Relaxed structures from a DFT study of these cases:
- a 2-atom Mn cluster on monolayer h-BN
- a single Mn adatom on monolayer h-BN
- a 3-atom Mn cluster on monolayer h-BN
- a 4-atom Mn cluster on monolayer h-BN
- a 5-atom Mn cluster on monolayer h-BN
- a 6-atom Mn cluster on monolayer h-BN

They can include metastable forms and reference structures, such as a clean host or a free molecule. Learned potentials proposed many of the starting structures, and made any amorphous part.

A slab (B25Mn5N25, net moment 13 μB), relaxed in r2SCAN+rVV10:
55
Lattice="12.4975 0 0 6.2488 10.8232 0 0 0 18.5" pbc="T T F"
B 10 0 1.934
N 8.75 0.722 1.926
N 11.248 0.721 1.938
B 6.249 2.17 1.949
B 8.749 2.164 1.927
B 11.249 2.163 1.938
N 7.498 2.886 1.928
N 9.998 2.885 1.931
N 12.498 2.885 1.945
B 15.001 8.659 1.948
N 16.248 9.38 1.935
B 0 0 1.97
B 7.503 0.002 1.952
N 1.249 0.722 1.984
N 6.253 0.727 1.962
B 1.25 2.163 1.967
B 3.748 2.168 1.998
N 2.499 2.887 1.975
N 4.998 2.887 1.966
B 2.499 4.33 1.967
B 4.997 4.33 1.964
B 7.494 4.326 1.95
B 9.998 4.324 1.961
B 12.5 4.326 1.96
N 8.746 5.044 1.966
N 11.248 5.047 1.979
N 3.748 5.051 1.965
N 6.247 5.051 1.965
N 13.746 5.052 1.964
B 3.748 6.494 1.963
B 6.245 6.494 1.995
B 13.748 6.494 1.974
N 4.997 7.215 1.97
N 12.495 7.217 2.023
N 14.995 7.216 1.957
B 5 8.659 1.962
N 6.248 9.38 1.98
N 13.751 9.382 1.959
B 5.006 0.019 2.057
N 3.749 0.724 2.056
B 8.735 6.479 2.058
B 11.254 6.481 2.078
N 7.495 7.214 2.054
B 7.499 8.667 2.061
B 12.513 8.661 2.07
N 8.739 9.385 2.143
B 8.742 10.819 2.063
N 9.99 7.189 2.223
N 11.269 9.399 2.219
B 9.989 8.665 2.42
Mn 9.712 7.335 4.45
Mn 11.024 9.55 4.457
Mn 12.253 7.367 5.591
Mn 10.123 8.555 6.65
Mn 12.502 9.653 6.914

A slab (B25Mn5N25, net moment 1 μB), relaxed in PBEsol:
55
Lattice="12.5185 0 0 6.2592 10.8413 0 0 0 18.5311" pbc="T T F"
B 5.008 0.001 1.931
N 6.259 0.72 1.929
N 8.763 0.718 1.901
N 11.266 0.722 1.914
B 1.253 2.169 1.924
B 11.27 2.165 1.924
N 2.504 2.89 1.94
N 12.52 2.891 1.907
B 12.525 4.336 1.906
B 15.021 4.336 1.934
N 11.275 5.062 1.945
N 13.771 5.06 1.889
B 13.771 6.506 1.878
N 12.521 7.23 1.886
N 15.021 7.228 1.884
B 12.52 8.675 1.89
B 15.02 8.673 1.877
N 11.268 9.398 1.925
N 13.769 9.396 1.867
N 16.271 9.396 1.895
B 13.77 10.839 1.897
B 16.273 10.839 1.897
B 2.505 0.006 1.975
B 12.517 0.003 1.957
N 1.252 0.723 1.95
N 3.756 0.723 1.95
B 3.755 2.167 1.975
B 6.263 2.16 2.028
B 8.757 2.159 1.988
N 5.004 2.885 2.047
N 10.017 2.884 1.972
B 10.035 4.327 2.002
N 3.747 5.06 2
B 11.273 6.512 1.963
B 16.272 6.51 1.985
B 10.023 8.676 2.014
B 17.517 8.671 1.996
N 6.256 9.401 2.027
N 8.767 9.402 2.043
N 7.512 2.868 2.104
B 4.984 4.327 2.113
N 4.989 7.239 2.083
N 10.031 7.236 2.076
B 7.51 8.699 2.112
N 8.788 5.05 2.163
N 6.238 5.043 2.28
B 8.792 6.517 2.316
N 7.516 7.255 2.299
B 7.512 4.307 2.376
B 6.218 6.518 2.434
Mn 8.772 4.94 4.235
Mn 6.4 5.203 4.322
Mn 7.438 7.074 4.347
Mn 5.281 6.693 5.536
Mn 7.729 5.618 6.235

A slab (B25Mn5N25, net moment 21 μB), relaxed in rev-vdW-DF2:
55
Lattice="12.5465 0 0 6.2732 10.8656 0 0 0 18.5725" pbc="T T F"
N 13.8 5.07 1.945
B 13.803 6.519 1.94
N 12.547 7.244 1.935
B 12.549 8.692 1.944
N 13.801 9.418 1.945
B 2.51 0.005 1.988
B 5.019 0.001 1.959
B 7.529 -0.001 1.957
B 10.038 -0.001 1.975
B 12.545 0.002 2.018
N 1.255 0.724 1.996
N 3.764 0.724 1.962
N 6.274 0.724 1.96
N 8.783 0.724 1.962
N 11.292 0.725 1.987
B 1.254 2.173 1.975
B 3.76 2.17 1.97
B 6.272 2.168 1.992
B 8.785 2.17 1.983
B 11.293 2.173 1.975
N 2.508 2.897 1.969
N 5.016 2.891 1.989
N 7.529 2.893 2.013
N 10.037 2.898 1.974
N 12.546 2.897 1.966
B 10.04 4.345 1.98
B 12.547 4.346 1.952
B 15.053 4.347 1.968
N 3.759 5.071 2.004
N 8.784 5.072 2.028
N 11.292 5.07 1.953
B 11.297 6.518 1.955
B 16.31 6.526 2.015
N 10.042 7.246 1.99
N 15.054 7.245 1.95
B 10.043 8.696 1.986
B 15.056 8.692 1.958
B 17.558 8.69 2.047
N 8.787 9.421 2.013
N 11.294 9.418 1.954
N 16.309 9.418 1.977
B 4.998 4.332 2.075
B 7.538 4.333 2.108
B 8.799 6.517 2.078
N 5.007 7.25 2.096
B 7.531 8.711 2.096
N 6.273 9.418 2.07
N 6.267 5.051 2.226
N 7.547 7.257 2.235
B 6.253 6.532 2.397
Mn 6.144 5.095 4.329
Mn 7.547 7.2 4.449
Mn 5.188 7.158 5.631
Mn 4.829 4.71 6.457
Mn 7.176 5.73 6.522

A slab (B25Mn5N25, net moment 5 μB), relaxed in PBEsol:
55
Lattice="12.5185 0 0 6.2592 10.8413 0 0 0 18.5311" pbc="T T F"
B 12.517 0 1.929
N 1.251 0.723 1.916
N 11.268 0.724 1.941
B 11.267 2.168 1.93
B 13.769 2.168 1.915
N 2.503 2.891 1.928
N 10.016 2.892 1.948
N 12.519 2.891 1.907
B 2.503 4.337 1.931
B 10.014 4.335 1.938
B 12.518 4.335 1.921
N 3.755 5.059 1.937
N 11.266 5.059 1.924
N 13.77 5.058 1.932
B 8.763 6.504 1.942
N 7.512 7.228 1.941
N 10.015 7.228 1.948
B 7.51 8.673 1.937
N 6.26 9.396 1.942
N 8.763 9.396 1.942
B 8.758 10.84 1.948
B 10.014 0.009 2.04
N 3.752 0.724 1.998
B 3.751 2.172 1.978
B 8.771 2.163 2.048
N 5.002 2.897 2.001
B 5.007 4.342 1.965
B 7.513 4.338 1.994
N 6.26 5.06 1.969
N 8.763 5.06 1.951
B 3.759 6.502 1.961
B 6.261 6.506 1.954
B 11.263 6.501 1.958
B 13.771 6.5 1.984
N 5.008 7.227 1.964
N 12.517 7.224 2.011
N 15.024 7.22 1.997
B 5.01 8.674 1.983
B 10.013 8.672 1.972
N 11.264 9.396 2.048
N 8.778 0.731 2.129
B 6.253 2.191 2.116
N 7.512 2.893 2.07
B 12.507 8.659 2.13
B 15.041 8.655 2.117
N 16.277 9.395 2.055
B 11.249 10.839 2.117
N 6.237 0.74 2.287
N 13.775 9.37 2.289
B 7.538 0.014 2.488
Mn 6.413 0.772 4.402
Mn 13.915 9.509 4.374
Mn 8.253 0.477 5.89
Mn 12.309 9.962 6.136
Mn 14.599 8.912 6.566

A slab (B25Mn5N25, net moment 5 μB), relaxed in rev-vdW-DF2:
55
Lattice="12.5465 0 0 6.2732 10.8656 0 0 0 18.5725" pbc="T T F"
B -0.001 0 1.942
N 1.255 0.725 1.933
B 13.799 2.173 1.937
N 2.508 2.898 1.946
N 12.547 2.898 1.934
B 2.509 4.346 1.944
B 12.546 4.345 1.944
N 3.764 5.07 1.942
N 11.291 5.07 1.946
N 13.801 5.069 1.947
B 7.527 8.692 1.947
N 6.274 9.416 1.948
B 10.037 0.009 2.033
N 3.761 0.726 2
N 11.295 0.726 1.954
B 3.76 2.176 1.985
B 11.292 2.174 1.951
N 5.014 2.903 2.003
N 10.039 2.899 1.968
B 7.529 4.347 2.003
B 10.036 4.345 1.959
B 5.018 4.351 1.969
N 6.274 5.071 1.975
N 8.782 5.071 1.968
B 3.768 6.517 1.956
B 6.274 6.52 1.959
B 8.782 6.519 1.957
B 11.288 6.516 1.969
B 13.802 6.515 1.98
N 5.02 7.244 1.958
N 7.528 7.244 1.951
N 10.037 7.244 1.961
N 12.546 7.239 2.008
N 15.058 7.236 1.979
B 5.02 8.693 1.978
B 10.035 8.691 1.978
N 8.782 9.417 1.952
N 11.29 9.418 2.041
N 16.313 9.416 2.035
B 8.779 10.864 1.958
N 8.797 0.733 2.121
B 6.267 2.193 2.113
B 8.789 2.168 2.052
N 7.527 2.899 2.072
B 12.535 8.679 2.111
B 15.075 8.675 2.09
B 11.276 10.864 2.11
N 6.25 0.742 2.295
N 13.805 9.392 2.261
B 7.554 0.012 2.465
Mn 13.972 9.511 4.37
Mn 6.421 0.751 4.469
Mn 8.392 0.431 5.912
Mn 12.448 9.893 6.246
Mn 14.819 8.827 6.525

A slab (B25Mn6N25), relaxed in r2SCAN+rVV10:
56
Lattice="12.4975 0 0 6.2488 10.8232 0 0 0 18.5" pbc="T T F"
B 2.5 0 1.93
N 1.25 0.722 1.932
N 3.749 0.722 1.931
N 8.748 9.38 1.932
B 5 0.003 1.972
B 7.499 0.001 2.013
B 9.997 0.002 2.014
B 12.497 0.003 1.975
N 6.249 0.721 1.99
N 8.748 0.722 2.02
N 11.248 0.722 1.991
B 3.752 2.164 1.972
B 6.25 2.165 2.003
B 8.749 2.166 2.023
B 11.247 2.165 2.003
B 13.745 2.165 1.972
N 2.5 2.889 1.985
N 4.999 2.886 1.99
N 7.498 2.886 2.021
N 9.998 2.886 2.02
N 12.498 2.886 1.989
B 5.001 4.329 2.013
B 7.499 4.329 2.023
B 9.998 4.329 2.023
B 12.496 4.329 2.011
B 14.997 4.334 2.006
N 3.75 5.051 2.019
N 6.249 5.051 2.02
N 8.748 5.051 2.02
N 11.248 5.051 2.018
N 13.746 5.051 2.017
B 3.749 6.494 2.03
B 6.25 6.492 2.014
B 8.748 6.492 2.003
B 11.246 6.493 2.011
B 13.748 6.494 2.028
N 4.999 7.215 2.021
N 7.499 7.215 1.991
N 9.998 7.216 1.989
N 12.497 7.214 2.017
N 14.997 7.216 2.034
B 7.501 8.656 1.975
B 9.997 8.656 1.972
B 12.501 8.656 2.007
B 14.997 8.658 2.03
B 17.492 8.656 2.01
N 6.247 9.379 1.992
N 11.25 9.379 1.985
N 13.748 9.38 2.019
N 16.246 9.381 2.021
Mn 2.502 3.036 5.134
Mn 6.136 9.31 5.098
Mn 11.382 9.313 5.134
Mn 1.136 0.788 5.399
Mn 3.846 0.78 5.404
Mn 8.753 9.248 5.399

A slab (B25Mn6N25), relaxed in r2SCAN+rVV10:
56
Lattice="12.4975 0 0 6.2488 10.8232 0 0 0 18.5" pbc="T T F"
B 0 0 1.9
B 2.497 0 1.949
N 1.249 0.722 1.919
N 11.247 0.724 1.903
B 7.498 8.659 1.928
N 6.249 9.381 1.885
N 8.75 9.379 1.928
B 5 0 2.02
B 7.499 0 2.024
B 9.998 0 1.953
N 3.749 0.719 2.004
N 6.249 0.722 2.037
N 8.749 0.721 1.995
B 1.251 2.164 1.972
B 3.748 2.164 2.028
B 6.248 2.165 2.045
B 8.747 2.164 2.011
B 11.249 2.166 1.953
N 2.5 2.886 2.015
N 7.498 2.886 2.039
N 9.998 2.885 2
N 12.498 2.887 1.971
B 2.499 4.328 2.038
B 5 4.329 2.049
B 7.498 4.329 2.037
B 9.997 4.33 2.02
B 12.497 4.33 2.016
N 3.75 5.05 2.047
N 6.249 5.053 2.038
N 8.748 5.05 2.025
N 11.247 5.05 2.025
N 13.748 5.05 2.037
B 3.748 6.493 2.031
B 6.252 6.495 2.002
B 8.748 6.493 1.999
B 11.248 6.493 2.027
B 13.746 6.493 2.043
N 4.999 7.217 2.009
N 7.5 7.216 1.963
N 9.998 7.214 2
N 12.497 7.215 2.039
N 14.997 7.215 2.035
B 9.998 8.656 1.982
B 12.499 8.658 2.034
B 14.997 8.659 2.013
B 17.497 8.663 1.955
N 11.248 9.38 2.019
N 13.748 9.381 2.029
N 16.245 9.38 1.96
N 4.998 2.886 2.05
Mn 11.169 1.735 5.328
Mn 5.024 7.306 5.258
Mn 9.517 10.005 5.301
Mn 7.289 8.621 5.54
Mn 17.431 9.927 5.538
Mn 0.997 0.502 5.552

A slab (B25Mn6N25, net moment 2 μB), relaxed in r2SCAN+rVV10:
56
Lattice="12.4975 0 0 6.2488 10.8232 0 0 0 18.5" pbc="T T F"
N 1.248 0.723 1.946
N 3.751 0.723 1.945
N 8.748 9.378 1.946
B 2.5 0 1.978
B 5 0.004 1.978
B 7.5 0.001 2.009
B 9.997 0.001 2.01
B 12.496 0.004 1.98
N 6.25 0.722 1.99
N 8.748 0.722 2.015
N 11.247 0.722 1.991
B 3.753 2.164 1.978
B 6.25 2.166 2.001
B 8.748 2.165 2.019
B 11.246 2.166 2.001
B 13.743 2.164 1.978
N 2.5 2.887 1.996
N 5 2.887 1.99
N 7.499 2.886 2.016
N 9.998 2.886 2.016
N 12.497 2.887 1.989
B 5 4.329 2.009
B 7.499 4.329 2.019
B 9.998 4.329 2.018
B 12.496 4.33 2.008
B 14.997 4.333 2.006
N 3.75 5.051 2.011
N 6.249 5.051 2.015
N 8.748 5.051 2.016
N 11.248 5.051 2.014
N 13.747 5.051 2.011
B 3.749 6.494 2.021
B 6.249 6.492 2.01
B 8.748 6.492 2.001
B 11.248 6.492 2.008
B 13.748 6.494 2.02
N 4.999 7.215 2.012
N 7.498 7.214 1.991
N 9.998 7.214 1.989
N 12.498 7.215 2.011
N 14.997 7.215 2.025
B 7.502 8.655 1.98
B 9.996 8.655 1.978
B 12.501 8.657 2.006
B 14.997 8.658 2.021
B 17.493 8.656 2.008
N 6.248 9.38 2.001
N 11.249 9.38 1.996
N 13.748 9.38 2.011
N 16.246 9.38 2.012
Mn 2.497 3.071 5.118
Mn 6.09 9.287 5.096
Mn 11.408 9.288 5.118
Mn 1.186 0.757 5.236
Mn 3.812 0.759 5.243
Mn 8.749 9.307 5.236

A slab (B25Mn6N25), relaxed in r2SCAN+rVV10:
56
Lattice="12.4975 0 0 6.2488 10.8232 0 0 0 18.5" pbc="T T F"
B 0.001 0.001 1.922
N 1.25 0.722 1.922
N 11.247 0.723 1.932
B 7.498 8.658 1.937
N 6.249 9.381 1.912
N 8.749 9.38 1.938
B 2.499 0.002 1.954
B 5 0 2.016
B 7.498 -0.001 2.022
B 9.996 0 1.965
N 3.749 0.721 1.999
N 6.249 0.722 2.032
N 8.748 0.722 1.999
B 1.25 2.164 1.975
B 3.749 2.165 2.022
B 6.249 2.164 2.039
B 8.747 2.164 2.012
B 11.248 2.166 1.966
N 2.499 2.885 2.012
N 4.999 2.886 2.043
N 7.498 2.886 2.034
N 9.998 2.886 2.001
N 12.498 2.887 1.981
B 2.498 4.327 2.033
B 4.999 4.328 2.042
B 7.5 4.329 2.03
B 9.998 4.33 2.016
B 12.497 4.33 2.017
N 3.749 5.05 2.04
N 6.249 5.051 2.032
N 8.748 5.051 2.016
N 11.248 5.051 2.022
N 13.747 5.051 2.035
B 6.253 6.493 2.002
B 8.749 6.494 1.99
B 11.248 6.494 2.021
B 13.746 6.493 2.038
B 16.243 6.492 2.028
N 4.999 7.215 2.019
N 7.499 7.215 1.954
N 9.998 7.215 1.992
N 12.497 7.215 2.033
N 14.997 7.216 2.029
B 9.999 8.656 1.979
B 12.499 8.658 2.028
B 14.997 8.66 2.009
B 17.498 8.663 1.967
N 11.248 9.379 2.012
N 13.748 9.38 2.023
N 16.247 9.38 1.958
Mn 4.909 7.098 5.098
Mn 11.135 1.487 5.278
Mn 9.432 9.695 5.267
Mn 7.19 8.342 5.522
Mn 17.342 9.693 5.52
Mn 0.941 0.232 5.56

A slab (B25Mn6N25, net moment 26 μB), relaxed in r2SCAN+rVV10:
56
Lattice="12.4975 0 0 6.2488 10.8232 0 0 0 18.5" pbc="T T F"
B -0.001 0 1.915
B 2.499 0 1.921
B 4.999 0.003 1.95
B 9.998 0.003 1.94
N 1.25 0.721 1.915
N 3.749 0.721 1.922
N 6.249 0.721 1.946
N 8.748 0.721 1.94
N 11.247 0.722 1.913
B 3.752 2.163 1.938
B 6.249 2.165 1.933
B 8.748 2.165 1.931
B 11.245 2.163 1.936
N 4.999 2.886 1.937
N 7.498 2.886 1.927
N 9.998 2.887 1.936
B 7.499 4.329 1.931
N 6.249 5.051 1.936
N 8.749 5.051 1.941
B 6.251 6.492 1.939
B 8.746 6.493 1.946
N 7.499 7.215 1.92
B 7.498 8.658 1.921
N 6.249 9.381 1.917
N 8.747 9.381 1.925
B 7.498 0.001 1.973
B 1.25 2.161 1.953
N 2.5 2.883 1.969
N 12.497 2.883 1.97
B 5 4.329 1.961
B 9.998 4.329 1.966
N 3.75 5.051 2.028
N 11.248 5.051 2.037
N 5.002 7.217 1.973
N 9.995 7.217 1.989
B 5.002 8.66 1.957
B 9.994 8.661 1.972
N 11.245 9.382 1.992
N 13.747 9.38 2.046
N 16.249 9.382 1.976
B 2.506 4.32 2.082
B 12.492 4.32 2.087
B 3.761 6.493 2.085
B 11.237 6.493 2.1
B 12.492 8.669 2.104
B 15.002 8.668 2.094
N 13.748 5.022 2.273
N 12.473 7.229 2.292
N 15.023 7.23 2.278
B 13.75 6.492 2.571
Mn 13.762 4.965 4.559
Mn 12.452 7.227 4.581
Mn 15.065 7.232 4.579
Mn 12.416 5.672 6.694
Mn 15.133 5.663 6.697
Mn 13.759 8.022 6.722

A slab (B25Mn6N25, net moment 2 μB), relaxed in r2SCAN+rVV10:
56
Lattice="12.4975 0 0 6.2488 10.8232 0 0 0 18.5" pbc="T T F"
N 1.25 0.721 1.906
B 1.25 2.164 1.908
B 11.251 2.166 1.948
N 2.499 2.886 1.913
N 12.498 2.886 1.903
B 2.5 4.329 1.908
B 4.999 4.332 1.934
B 9.998 4.332 1.918
B 12.497 4.329 1.899
N 3.75 5.051 1.906
N 6.249 5.05 1.926
N 8.748 5.05 1.917
N 11.248 5.051 1.891
N 13.747 5.05 1.903
B 3.752 6.492 1.932
B 6.25 6.494 1.92
B 8.748 6.494 1.911
B 11.245 6.493 1.918
B 13.748 6.49 1.948
N 4.999 7.216 1.934
N 7.499 7.215 1.91
N 9.998 7.216 1.917
B 7.499 8.658 1.92
N 6.248 9.379 1.934
N 8.749 9.38 1.926
B 6.252 10.821 1.932
B 8.746 10.822 1.933
N 3.746 0.723 1.981
N 11.251 0.722 1.97
B 3.746 2.167 1.964
N 4.997 2.889 1.981
N 7.498 2.886 2.043
N 10 2.888 1.963
B 7.498 4.329 1.955
N 12.497 7.213 1.962
N 14.998 7.212 1.97
B 5.001 8.658 1.973
B 9.998 8.659 1.954
N 11.248 9.38 2.043
B 4.984 0.001 2.122
B 10.015 0 2.119
B 6.241 2.177 2.122
B 8.755 2.178 2.109
B 12.49 8.646 2.109
B 15.005 8.644 2.119
N 16.247 9.38 2.068
N 6.216 0.74 2.34
N 8.779 0.739 2.336
N 13.748 9.345 2.335
B 7.493 0.003 2.647
Mn 8.776 0.821 4.526
Mn 13.675 9.306 4.525
Mn 6.268 0.71 4.552
Mn 15.092 10.046 6.531
Mn 7.501 1.538 6.637
Mn 12.416 10.05 6.636

A slab (B25Mn6N25, net moment 2 μB), relaxed in PBEsol:
56
Lattice="12.5185 0 0 6.2592 10.8413 0 0 0 18.5311" pbc="T T F"
B 5.007 0 1.911
N 3.756 0.723 1.914
N 6.259 0.723 1.913
B 3.755 2.169 1.909
B 6.26 2.168 1.909
B 8.763 2.172 1.927
B 13.77 2.172 1.929
N 2.503 2.891 1.9
N 5.008 2.89 1.91
N 7.512 2.891 1.901
N 10.015 2.892 1.914
N 12.518 2.891 1.913
B 7.514 4.335 1.929
B 10.015 4.337 1.902
B 12.518 4.337 1.901
B 15.019 4.335 1.927
N 8.763 5.06 1.918
N 11.267 5.059 1.892
N 13.771 5.059 1.915
B 11.266 6.504 1.904
N 10.015 7.227 1.92
N 12.518 7.227 1.919
B 10.018 8.672 1.931
B 12.515 8.671 1.932
N 11.267 9.396 1.906
B 2.507 0.003 1.967
B 7.508 0.002 1.966
N 1.253 0.726 1.989
N 8.76 0.726 1.983
B 11.266 2.169 1.951
B 5.008 4.332 1.965
N 3.754 5.055 1.984
N 6.26 5.056 1.986
B 8.764 6.505 1.955
B 13.769 6.504 1.954
N 8.768 9.397 1.986
N 13.766 9.396 1.989
B 10.007 0.018 2.132
B 12.524 0.017 2.134
N 11.266 0.726 2.053
B 6.272 6.49 2.136
B 16.262 6.489 2.134
N 7.514 7.227 2.054
N 15.02 7.226 2.054
B 7.531 8.67 2.135
B 15.003 8.67 2.138
N 5.007 7.192 2.341
N 6.29 9.413 2.342
N 16.244 9.413 2.342
B 5.008 8.673 2.651
Mn 5.001 7.246 4.445
Mn 16.291 9.402 4.448
Mn 6.261 9.388 4.455
Mn 6.302 7.921 6.207
Mn 16.236 7.948 6.184
Mn 17.542 10.176 6.205

A slab (B25Mn6N25, net moment 2 μB), relaxed in rev-vdW-DF2:
56
Lattice="12.5465 0 0 6.2732 10.8656 0 0 0 18.5725" pbc="T T F"
B 7.528 0 1.912
N 6.274 0.725 1.917
N 8.783 0.724 1.907
B 3.764 2.176 1.942
B 6.273 2.173 1.913
B 8.783 2.172 1.903
B 11.292 2.175 1.925
N 2.509 2.898 1.94
N 5.019 2.897 1.914
N 7.528 2.896 1.907
N 10.038 2.897 1.896
N 12.547 2.897 1.928
B 5.016 4.344 1.943
B 10.04 4.344 1.925
B 12.547 4.347 1.923
B 15.055 4.347 1.933
N 3.764 5.071 1.947
N 11.291 5.071 1.928
N 13.801 5.071 1.925
B 13.8 6.519 1.933
N 12.546 7.244 1.938
N 15.056 7.243 1.947
B 12.549 8.692 1.941
B 15.053 8.691 1.942
N 13.801 9.417 1.913
B 5.022 0.002 1.967
B 10.034 0.001 1.954
N 3.767 0.728 1.988
N 11.29 0.726 1.969
B 1.255 2.174 1.966
B 7.528 4.341 1.954
N 6.272 5.066 1.981
N 8.783 5.067 1.969
B 11.292 6.52 1.966
B 16.309 6.519 1.984
N 11.296 9.419 1.987
N 16.307 9.417 1.982
B 2.518 0.016 2.131
B 12.539 0.014 2.117
N 1.255 0.726 2.055
B 6.264 6.503 2.132
B 8.791 6.505 2.119
N 5.018 7.242 2.079
N 10.038 7.243 2.055
B 10.055 8.693 2.13
B 17.547 8.692 2.132
N 7.527 7.207 2.338
N 6.243 9.434 2.334
N 8.813 9.435 2.329
B 7.535 8.697 2.629
Mn 7.605 7.218 4.518
Mn 8.712 9.384 4.492
Mn 6.305 9.507 4.507
Mn 6.257 7.994 6.364
Mn 8.91 8.01 6.4
Mn 7.611 10.273 6.372

A slab (B25Mn6N25, net moment 2 μB), relaxed in PBEsol:
56
Lattice="12.5185 0 0 6.2592 10.8413 0 0 0 18.5311" pbc="T T F"
N 1.252 0.723 1.903
B 1.252 2.168 1.903
N 2.503 2.891 1.908
N 12.519 2.891 1.9
B 2.504 4.337 1.903
B 5.007 4.34 1.935
B 10.015 4.34 1.92
B 12.518 4.337 1.896
N 3.756 5.059 1.903
N 6.259 5.059 1.926
N 8.763 5.059 1.917
N 11.267 5.059 1.89
N 13.77 5.059 1.9
B 3.759 6.503 1.932
B 6.26 6.505 1.913
B 8.763 6.505 1.906
B 11.264 6.503 1.92
N 5.008 7.228 1.929
N 7.511 7.227 1.903
N 10.015 7.228 1.917
B 7.512 8.672 1.913
N 6.259 9.395 1.929
N 8.763 9.396 1.925
B 6.263 10.84 1.932
B 8.76 10.84 1.935
N 3.75 0.724 1.991
N 11.272 0.724 1.982
B 3.752 2.171 1.968
B 11.271 2.17 1.954
N 5.003 2.895 1.992
N 10.018 2.894 1.974
B 7.511 4.337 1.96
B 13.771 6.5 1.954
N 12.518 7.223 1.974
N 15.024 7.223 1.982
B 5.009 8.672 1.969
B 10.014 8.673 1.96
B 4.987 -0.001 2.141
B 10.036 -0.001 2.137
B 6.25 2.186 2.141
B 8.771 2.185 2.129
N 7.511 2.894 2.061
B 12.508 8.657 2.129
B 15.033 8.655 2.137
N 11.264 9.394 2.061
N 16.277 9.394 2.073
N 6.227 0.741 2.333
N 8.795 0.74 2.338
N 13.771 9.359 2.338
B 7.504 0.004 2.636
Mn 6.34 0.676 4.456
Mn 8.735 0.795 4.467
Mn 13.694 9.384 4.467
Mn 7.444 1.521 6.304
Mn 12.419 10.139 6.304
Mn 15.028 10.115 6.269

A slab (B25Mn6N25, net moment 2 μB), relaxed in rev-vdW-DF2:
56
Lattice="12.5465 0 0 6.2732 10.8656 0 0 0 18.5725" pbc="T T F"
N 1.255 0.724 1.915
B 1.255 2.172 1.915
N 2.509 2.898 1.92
N 12.548 2.898 1.91
B 2.51 4.346 1.915
B 5.019 4.349 1.944
B 10.037 4.35 1.928
B 12.546 4.346 1.906
N 3.764 5.071 1.915
N 6.274 5.071 1.94
N 8.782 5.07 1.931
N 11.292 5.071 1.901
N 13.801 5.069 1.91
B 3.768 6.517 1.94
B 6.274 6.519 1.932
B 8.782 6.519 1.924
B 11.289 6.518 1.928
N 5.019 7.245 1.943
N 7.528 7.244 1.924
N 10.037 7.245 1.931
B 7.528 8.692 1.932
N 6.273 9.416 1.944
N 8.783 9.416 1.94
B 6.277 10.863 1.941
B 8.78 10.864 1.944
N 3.759 0.726 1.991
N 11.297 0.726 1.979
B 3.761 2.175 1.971
B 11.296 2.175 1.955
N 5.015 2.901 1.991
N 10.04 2.9 1.971
B 7.528 4.345 1.968
B 13.801 6.515 1.955
N 12.546 7.239 1.971
N 15.057 7.239 1.979
B 5.019 8.692 1.979
B 10.038 8.693 1.968
B 5.001 0 2.132
B 10.056 0.001 2.126
B 6.264 2.188 2.132
B 8.791 2.188 2.117
N 7.528 2.897 2.057
B 12.538 8.678 2.117
B 15.065 8.676 2.125
N 11.292 9.417 2.057
N 16.31 9.417 2.07
N 6.242 0.742 2.331
N 8.813 0.741 2.329
N 13.802 9.382 2.329
B 7.523 0.003 2.623
Mn 6.348 0.681 4.499
Mn 8.767 0.802 4.5
Mn 13.726 9.391 4.5
Mn 15.095 10.118 6.345
Mn 7.474 1.535 6.402
Mn 12.445 10.144 6.402
